Relaxed structures from a DFT study of SiHN(C(CH3)(NCH3))(CH3) adsorbed on Cu(111)

They can include metastable forms and reference structures, such as a clean host or a free molecule. Learned potentials proposed many of the starting structures, and made any amorphous part.

A slab (C4Cu64H10N2Si), relaxed in rev-vdW-DF2 with the first 32 atoms held:
81
Lattice="10.2041 0 0 -5.102 8.837 0 0 0 25" pbc="T T F"
Cu 1.276 0.736 6
Cu 3.826 0.736 6
Cu 6.378 0.736 6
Cu 8.929 0.736 6
Cu 0 2.946 6
Cu 2.551 2.946 6
Cu 5.102 2.946 6
Cu 7.653 2.946 6
Cu -1.276 5.155 6
Cu 1.275 5.155 6
Cu 3.826 5.155 6
Cu 6.378 5.155 6
Cu -2.551 7.364 6
Cu 0 7.364 6
Cu 2.551 7.364 6
Cu 5.102 7.364 6
Cu 0 0 8.083
Cu 2.551 0 8.083
Cu 5.102 0 8.083
Cu 7.653 0 8.083
Cu -1.276 2.209 8.083
Cu 1.275 2.209 8.083
Cu 3.826 2.209 8.083
Cu 6.378 2.209 8.083
Cu -2.551 4.418 8.083
Cu 0 4.418 8.083
Cu 2.551 4.418 8.083
Cu 5.102 4.418 8.083
Cu -3.827 6.628 8.083
Cu -1.276 6.628 8.083
Cu 1.276 6.628 8.083
Cu 3.826 6.628 8.083
Cu -0.038 1.492 10.143
Cu 2.519 1.49 10.139
Cu 5.073 1.489 10.142
Cu 1.245 3.699 10.142
Cu 3.793 3.698 10.132
Cu 6.344 3.703 10.146
Cu -2.586 5.907 10.136
Cu 2.518 5.925 10.12
Cu -1.305 8.118 10.139
Cu 7.622 1.488 10.152
Cu -1.308 3.698 10.152
Cu -0.016 5.91 10.159
Cu 5.055 5.938 10.205
Cu -3.888 8.104 10.182
Cu 1.259 8.118 10.151
Cu 3.813 8.11 10.213
Cu 1.235 0.783 12.162
Cu 3.788 0.762 12.197
Cu 6.327 0.783 12.223
Cu 8.884 0.802 12.215
Cu 2.504 2.947 12.222
Cu -0.052 2.969 12.215
Cu 5.065 2.962 12.205
Cu 7.608 2.98 12.229
Cu 1.232 5.131 12.223
Cu 3.752 5.121 12.175
Cu -1.314 5.177 12.209
Cu 6.348 5.164 12.189
Cu -2.571 7.378 12.166
Cu -0.048 7.396 12.215
Cu 2.493 7.463 12.255
Cu 5.052 7.388 12.495
Si 2.52 6.075 14.032
N 5.365 7.305 14.518
H 1.098 0.385 14.554
H -2.8 7.936 14.78
C -3.836 8.241 15.028
N 3.918 5.566 15.078
H 1.45 5.855 15.072
C 5.078 6.258 15.263
H 4.406 3.516 15.392
H 2.697 3.939 15.576
C 3.718 4.289 15.774
H -3.917 8.382 16.119
H 6.192 4.686 16.203
C 6.011 5.762 16.341
H -3.227 6.271 16.296
H 3.841 4.391 16.863
H 5.585 5.896 17.349

A slab (C4Cu64H10N2Si), relaxed in rev-vdW-DF2 with the first 32 atoms held:
81
Lattice="10.2041 0 0 -5.102 8.837 0 0 0 25" pbc="T T F"
Cu 1.276 0.736 6
Cu 3.826 0.736 6
Cu 6.378 0.736 6
Cu 8.929 0.736 6
Cu 0 2.946 6
Cu 2.551 2.946 6
Cu 5.102 2.946 6
Cu 7.653 2.946 6
Cu -1.276 5.155 6
Cu 1.275 5.155 6
Cu 3.826 5.155 6
Cu 6.378 5.155 6
Cu -2.551 7.364 6
Cu 0 7.364 6
Cu 2.551 7.364 6
Cu 5.102 7.364 6
Cu 0 0 8.083
Cu 2.551 0 8.083
Cu 5.102 0 8.083
Cu 7.653 0 8.083
Cu -1.276 2.209 8.083
Cu 1.275 2.209 8.083
Cu 3.826 2.209 8.083
Cu 6.378 2.209 8.083
Cu -2.551 4.418 8.083
Cu 0 4.418 8.083
Cu 2.551 4.418 8.083
Cu 5.102 4.418 8.083
Cu -3.827 6.628 8.083
Cu -1.276 6.628 8.083
Cu 1.276 6.628 8.083
Cu 3.826 6.628 8.083
Cu -0.017 1.489 10.146
Cu 7.624 1.493 10.139
Cu -1.301 3.694 10.148
Cu 1.242 3.701 10.109
Cu 3.791 3.701 10.145
Cu 6.344 3.698 10.142
Cu -2.585 5.912 10.148
Cu -0.035 5.905 10.137
Cu 5.072 5.909 10.143
Cu 1.243 8.119 10.141
Cu 3.802 8.119 10.148
Cu 2.534 1.476 10.193
Cu 5.038 1.478 10.192
Cu 2.518 5.907 10.151
Cu -3.864 8.127 10.158
Cu -1.321 8.152 10.201
Cu 6.362 0.762 12.17
Cu 8.883 0.751 12.202
Cu -0.038 3.008 12.214
Cu 2.489 3.039 12.167
Cu 5.066 2.987 12.19
Cu 7.615 2.968 12.202
Cu -1.326 5.18 12.212
Cu 1.23 5.192 12.222
Cu 3.792 5.189 12.215
Cu 6.333 5.168 12.221
Cu -2.601 7.355 12.215
Cu -0.03 7.36 12.167
Cu 2.516 7.381 12.206
Cu 5.047 7.364 12.218
Cu 1.218 0.681 12.261
Cu 3.785 0.76 12.505
Si 1.31 2.095 14.024
N 4.13 0.84 14.531
H -0.123 7.765 14.534
H 6.176 0.221 14.766
H 0.211 2.367 15.021
C 0.043 8.742 15.018
N 2.68 2.565 15.118
C 3.841 1.872 15.295
H 3.175 4.609 15.46
H 1.461 4.191 15.628
C 2.48 3.834 15.827
H -0.026 8.583 16.108
H 5.733 1.841 16.341
H 4.948 3.427 16.27
C 4.766 2.349 16.388
H 2.597 3.72 16.915
H 4.333 2.196 17.39

A slab (C4Cu64H10N2Si), relaxed in rev-vdW-DF2 with the first 32 atoms held:
81
Lattice="10.2041 0 0 -5.102 8.837 0 0 0 25" pbc="T T F"
Cu 1.276 0.736 6
Cu 3.826 0.736 6
Cu 6.378 0.736 6
Cu 8.929 0.736 6
Cu 0 2.946 6
Cu 2.551 2.946 6
Cu 5.102 2.946 6
Cu 7.653 2.946 6
Cu -1.276 5.155 6
Cu 1.275 5.155 6
Cu 3.826 5.155 6
Cu 6.378 5.155 6
Cu -2.551 7.364 6
Cu 0 7.364 6
Cu 2.551 7.364 6
Cu 5.102 7.364 6
Cu 0 0 8.083
Cu 2.551 0 8.083
Cu 5.102 0 8.083
Cu 7.653 0 8.083
Cu -1.276 2.209 8.083
Cu 1.275 2.209 8.083
Cu 3.826 2.209 8.083
Cu 6.378 2.209 8.083
Cu -2.551 4.418 8.083
Cu 0 4.418 8.083
Cu 2.551 4.418 8.083
Cu 5.102 4.418 8.083
Cu -3.827 6.628 8.083
Cu -1.276 6.628 8.083
Cu 1.276 6.628 8.083
Cu 3.826 6.628 8.083
Cu -0.029 1.493 10.139
Cu 2.533 1.49 10.145
Cu -1.31 3.698 10.142
Cu 1.249 3.695 10.147
Cu 3.793 3.702 10.109
Cu 6.341 3.701 10.145
Cu -2.581 5.909 10.143
Cu -0.034 5.912 10.148
Cu 2.515 5.905 10.137
Cu -3.851 8.119 10.149
Cu 3.794 8.119 10.141
Cu 5.084 1.476 10.193
Cu 7.589 1.478 10.192
Cu 5.069 5.907 10.151
Cu -1.314 8.127 10.158
Cu 1.23 8.152 10.201
Cu 1.228 0.751 12.202
Cu 8.912 0.762 12.171
Cu -0.039 2.969 12.202
Cu 2.512 3.009 12.213
Cu 5.038 3.039 12.167
Cu 7.616 2.987 12.19
Cu -1.321 5.168 12.221
Cu 1.224 5.18 12.213
Cu 3.78 5.193 12.222
Cu 6.342 5.189 12.215
Cu -2.607 7.363 12.218
Cu -0.05 7.355 12.215
Cu 2.52 7.361 12.167
Cu 5.066 7.381 12.206
Cu 3.767 0.68 12.259
Cu 6.334 0.761 12.503
Si 3.847 2.092 14.023
N 6.674 0.849 14.529
H 2.424 7.777 14.538
H 8.721 0.235 14.766
H 2.751 2.355 15.027
C 2.588 8.755 15.02
N 5.219 2.574 15.109
C 6.382 1.883 15.289
H 5.711 4.618 15.451
H 3.997 4.199 15.61
C 5.015 3.844 15.816
H 2.519 8.6 16.109
H 8.271 1.858 16.341
H 7.487 3.443 16.258
C 7.304 2.366 16.382
H 5.124 3.73 16.905
H 6.868 2.22 17.383

A slab (C4Cu64H10N2Si), relaxed in rev-vdW-DF2 with the first 32 atoms held:
81
Lattice="10.2041 0 0 -5.102 8.837 0 0 0 25" pbc="T T F"
Cu 1.276 0.736 6
Cu 3.826 0.736 6
Cu 6.378 0.736 6
Cu 8.929 0.736 6
Cu 0 2.946 6
Cu 2.551 2.946 6
Cu 5.102 2.946 6
Cu 7.653 2.946 6
Cu -1.276 5.155 6
Cu 1.275 5.155 6
Cu 3.826 5.155 6
Cu 6.378 5.155 6
Cu -2.551 7.364 6
Cu 0 7.364 6
Cu 2.551 7.364 6
Cu 5.102 7.364 6
Cu 0 0 8.083
Cu 2.551 0 8.083
Cu 5.102 0 8.083
Cu 7.653 0 8.083
Cu -1.276 2.209 8.083
Cu 1.275 2.209 8.083
Cu 3.826 2.209 8.083
Cu 6.378 2.209 8.083
Cu -2.551 4.418 8.083
Cu 0 4.418 8.083
Cu 2.551 4.418 8.083
Cu 5.102 4.418 8.083
Cu -3.827 6.628 8.083
Cu -1.276 6.628 8.083
Cu 1.276 6.628 8.083
Cu 3.826 6.628 8.083
Cu 7.624 1.498 10.15
Cu 1.241 3.698 10.144
Cu 3.801 3.7 10.142
Cu 6.355 3.691 10.122
Cu 2.517 5.911 10.139
Cu 5.069 5.907 10.133
Cu -3.859 8.117 10.144
Cu -1.313 8.12 10.138
Cu 1.241 8.121 10.137
Cu 3.791 8.123 10.141
Cu -0.036 1.493 10.15
Cu 2.519 1.491 10.15
Cu 5.074 1.505 10.167
Cu -1.31 3.728 10.203
Cu -2.571 5.887 10.208
Cu -0.064 5.898 10.187
Cu 6.339 0.747 12.21
Cu 8.903 0.737 12.221
Cu 1.241 0.751 12.23
Cu 3.781 0.761 12.212
Cu 7.673 2.919 12.224
Cu -0.007 2.95 12.217
Cu 2.507 2.964 12.213
Cu 5.02 2.988 12.245
Cu 1.25 5.169 12.174
Cu 3.761 5.185 12.222
Cu 6.271 5.178 12.182
Cu -2.601 7.408 12.193
Cu -0.04 7.413 12.17
Cu 2.51 7.389 12.202
Cu 5.055 7.391 12.199
Cu -1.329 5.175 12.507
Si 6.501 3.574 14.028
N -1.312 5.56 14.52
H 0.774 5.442 14.61
H 0.166 7.103 14.763
N 6.674 5.073 15.046
C -0.036 6.05 15.043
H 5.933 2.689 15.111
C -2.39 5.793 15.241
H 5.051 6.419 15.356
H 4.672 4.7 15.54
C 5.44 5.46 15.739
H 0.028 5.955 16.14
H -3.321 7.493 16.157
H -1.552 7.517 16.238
C -2.429 6.867 16.301
H 5.584 5.526 16.828
H -2.484 6.443 17.316

A slab (C4Cu64H10N2Si), relaxed in rev-vdW-DF2 with the first 32 atoms held:
81
Lattice="10.2041 0 0 -5.102 8.837 0 0 0 25" pbc="T T F"
Cu 1.276 0.736 6
Cu 3.826 0.736 6
Cu 6.378 0.736 6
Cu 8.929 0.736 6
Cu 0 2.946 6
Cu 2.551 2.946 6
Cu 5.102 2.946 6
Cu 7.653 2.946 6
Cu -1.276 5.155 6
Cu 1.275 5.155 6
Cu 3.826 5.155 6
Cu 6.378 5.155 6
Cu -2.551 7.364 6
Cu 0 7.364 6
Cu 2.551 7.364 6
Cu 5.102 7.364 6
Cu 0 0 8.083
Cu 2.551 0 8.083
Cu 5.102 0 8.083
Cu 7.653 0 8.083
Cu -1.276 2.209 8.083
Cu 1.275 2.209 8.083
Cu 3.826 2.209 8.083
Cu 6.378 2.209 8.083
Cu -2.551 4.418 8.083
Cu 0 4.418 8.083
Cu 2.551 4.418 8.083
Cu 5.102 4.418 8.083
Cu -3.827 6.628 8.083
Cu -1.276 6.628 8.083
Cu 1.276 6.628 8.083
Cu 3.826 6.628 8.083
Cu -0.018 1.488 10.146
Cu 7.624 1.492 10.139
Cu -1.302 3.693 10.147
Cu 1.243 3.7 10.109
Cu 3.791 3.7 10.145
Cu 6.343 3.697 10.142
Cu -2.585 5.91 10.147
Cu -0.035 5.903 10.136
Cu 5.072 5.908 10.143
Cu 1.244 8.119 10.141
Cu 3.802 8.118 10.148
Cu 2.533 1.475 10.193
Cu 5.037 1.477 10.193
Cu 2.519 5.906 10.151
Cu -3.865 8.126 10.158
Cu -1.321 8.15 10.2
Cu 8.881 0.749 12.203
Cu 6.361 0.76 12.172
Cu -0.038 3.005 12.212
Cu 2.491 3.037 12.169
Cu 5.065 2.985 12.192
Cu 7.615 2.966 12.202
Cu -1.327 5.177 12.211
Cu 1.232 5.189 12.222
Cu 3.792 5.188 12.216
Cu 6.332 5.166 12.221
Cu -2.603 7.352 12.212
Cu -0.029 7.356 12.163
Cu 2.516 7.38 12.206
Cu 5.046 7.362 12.218
Cu 1.216 0.68 12.262
Cu 3.785 0.754 12.504
Si 1.321 2.097 14.024
N 4.114 0.787 14.532
H -0.181 7.694 14.506
H 6.141 0.118 14.787
H 0.219 2.397 15.011
C -0.002 8.656 15.015
N 2.691 2.529 15.134
C 3.833 1.807 15.314
H 3.235 4.552 15.519
H 1.507 4.18 15.644
C 2.511 3.792 15.859
H -0.094 8.473 16.098
H 4.96 3.313 16.343
H 5.702 1.706 16.399
C 4.748 2.238 16.435
H 2.6 3.657 16.947
H 4.289 2.078 17.424
